Relaxed structures: Al0.25Ga0.75As0.25Sb0.75/In0.8125Al0.0625Ga0.125As on In0.8125Ga0.1875As(001)

Each layer is strained to the substrate's lattice, and an alloy is one quasirandom cell.

Bulk Al0.25Ga0.75As0.25Sb0.75, strained in its (001) plane (4 Al, 4 As, 12 Ga and 12 Sb atoms), relaxed in r2SCAN+rVV10:
32
Lattice="8.4924 0 0 0 8.4924 0 0 0 12.0159" pbc="T T T"
Ga 4.159 4.251 0.829
Ga 0.094 4.251 0.873
Al 4.353 8.485 0.856
Al 8.373 8.486 0.899
Sb 6.341 4.249 2.299
As 2.163 4.251 2.305
Sb 2.146 8.488 2.307
As 6.332 8.49 2.334
Ga 6.277 2.048 3.765
Al 2.236 2.224 3.753
Ga 2.217 6.282 3.756
Ga 6.273 6.445 3.764
Sb 0.002 2.125 5.205
As 4.251 2.125 5.201
As 4.247 6.367 5.196
Sb 8.49 6.365 5.206
Ga 4.268 4.25 6.572
Ga 4.235 8.488 6.573
Ga 8.474 4.246 6.734
Ga 0.008 8.49 6.731
Sb 6.335 4.245 8.205
Sb 2.159 4.254 8.194
Sb 2.158 8.488 8.196
Sb 6.335 8.49 8.212
Al 2.134 2.113 9.759
Ga 6.351 2.143 9.762
Ga 6.354 6.346 9.757
Ga 2.138 6.382 9.751
Sb 4.249 2.121 11.322
Sb 8.482 2.121 11.323
Sb 0 6.368 11.308
Sb 4.246 6.367 11.307

Bulk In0.8125Al0.0625Ga0.125As, strained in its (001) plane (1 Al, 16 As, 2 Ga and 13 In atoms), relaxed in r2SCAN+rVV10:
32
Lattice="8.4924 0 0 0 8.4924 0 0 0 12.0016" pbc="T T T"
In 4.284 0.03 0.748
Ga 4.288 4.206 0.748
In 8.45 0.04 0.75
In 8.459 4.211 0.753
As 2.226 4.228 2.134
As 2.121 0.006 2.222
As 6.366 0.1 2.341
As 6.274 4.145 2.251
In 2.138 2.14 3.722
Al 6.348 2.14 3.72
In 2.142 6.343 3.721
In 6.352 6.348 3.723
As 8.387 2.138 5.129
As 4.347 2.123 5.158
As 8.483 6.362 5.249
As 4.257 6.37 5.279
In 8.453 4.209 6.745
In 4.281 0.042 6.757
In 8.451 0.043 6.751
In 4.284 4.206 6.751
As 2.122 4.237 8.224
As 2.13 0.01 8.253
As 6.369 4.149 8.34
As 6.355 0.105 8.369
In 2.141 2.14 9.778
Ga 6.351 2.146 9.783
In 2.148 6.351 9.781
In 6.352 6.356 9.781
As 8.393 2.127 11.166
As 4.343 2.216 11.253
As 8.487 6.372 11.28
As 4.263 6.267 11.366

A superlattice of the two layers (9 Al, 32 As, 20 Ga, 19 In and 16 Sb atoms), relaxed in r2SCAN:
96
Lattice="8.4924 0 0 0 8.4924 0 0 0 36.0282" pbc="T T T"
Al 4.352 0.013 0.764
Al 8.377 0.014 0.801
Ga 4.187 4.235 0.786
Ga 0.072 4.235 0.851
Sb 2.146 0.02 2.223
As 2.169 4.231 2.245
As 6.334 0.001 2.255
Sb 6.339 4.249 2.29
Ga 6.277 2.031 3.724
Al 2.239 2.217 3.712
Ga 2.219 6.294 3.677
Ga 6.273 6.466 3.718
Sb 0.004 2.121 5.172
As 4.252 2.121 5.17
Sb 0.006 6.371 5.159
As 4.24 6.374 5.151
Ga 4.266 4.254 6.546
Ga 4.235 8.487 6.552
Ga 8.475 4.25 6.697
Ga 0.012 8.488 6.703
Sb 6.34 4.248 8.189
Sb 2.153 4.255 8.179
Sb 2.156 8.491 8.182
Sb 6.342 8.489 8.196
Ga 2.135 6.387 9.744
Al 2.13 2.112 9.755
Ga 6.355 2.142 9.76
Ga 6.36 6.348 9.753
Sb 4.246 2.118 11.323
Sb 8.486 2.11 11.343
Sb 0.003 6.379 11.323
Sb 4.246 6.371 11.301
Ga 4.157 4.255 12.845
Ga 0.103 4.254 12.899
Al 4.35 8.481 12.884
Al 8.379 8.482 12.967
As 2.17 4.257 14.335
Sb 6.34 4.254 14.314
Sb 2.171 8.48 14.382
As 6.309 8.485 14.39
Ga 6.253 2.07 15.805
Al 2.257 2.247 15.803
Ga 2.241 6.258 15.844
Ga 6.251 6.423 15.822
Sb 0.002 2.128 17.192
Sb 8.475 6.362 17.24
As 4.251 2.222 17.281
As 4.264 6.27 17.315
In 4.239 0.014 18.783
Ga 4.287 4.227 18.799
In -0.001 0.02 18.967
In 8.436 4.224 18.973
As 2.254 4.253 20.269
As 6.315 0.102 20.435
As 6.219 4.15 20.397
As 2.169 8.478 20.401
Al 6.318 2.13 21.86
In 2.162 2.152 21.864
In 2.169 6.333 21.908
In 6.323 6.366 21.868
As 4.347 2.124 23.343
As 8.384 2.138 23.26
As 8.471 6.362 23.395
As 4.268 6.369 23.482
In 8.447 0.046 24.912
In 4.286 4.202 24.95
In 8.447 4.206 24.905
In 4.279 0.046 24.955
As 2.118 0.007 26.442
As 2.111 4.234 26.415
As 6.377 4.147 26.535
As 6.362 0.104 26.562
In 2.138 2.135 27.98
Ga 6.353 2.146 27.988
In 2.143 6.351 27.989
In 6.355 6.353 27.99
As 8.392 2.123 29.382
As 4.343 2.211 29.469
As 8.485 6.372 29.504
As 4.263 6.269 29.589
In 4.302 0.032 30.995
In 8.434 0.043 30.986
Ga 4.282 4.201 30.983
In 8.47 4.206 30.979
As 2.116 0.018 32.443
As 2.222 4.215 32.392
As 6.282 4.136 32.479
As 6.375 0.099 32.628
In 2.135 6.363 33.944
In 2.132 2.119 33.994
Al 6.358 2.169 33.999
In 6.365 6.31 33.986
As 4.345 2.13 35.453
As 8.395 2.148 35.464
As 0.011 6.348 35.535
As 4.241 6.365 35.521
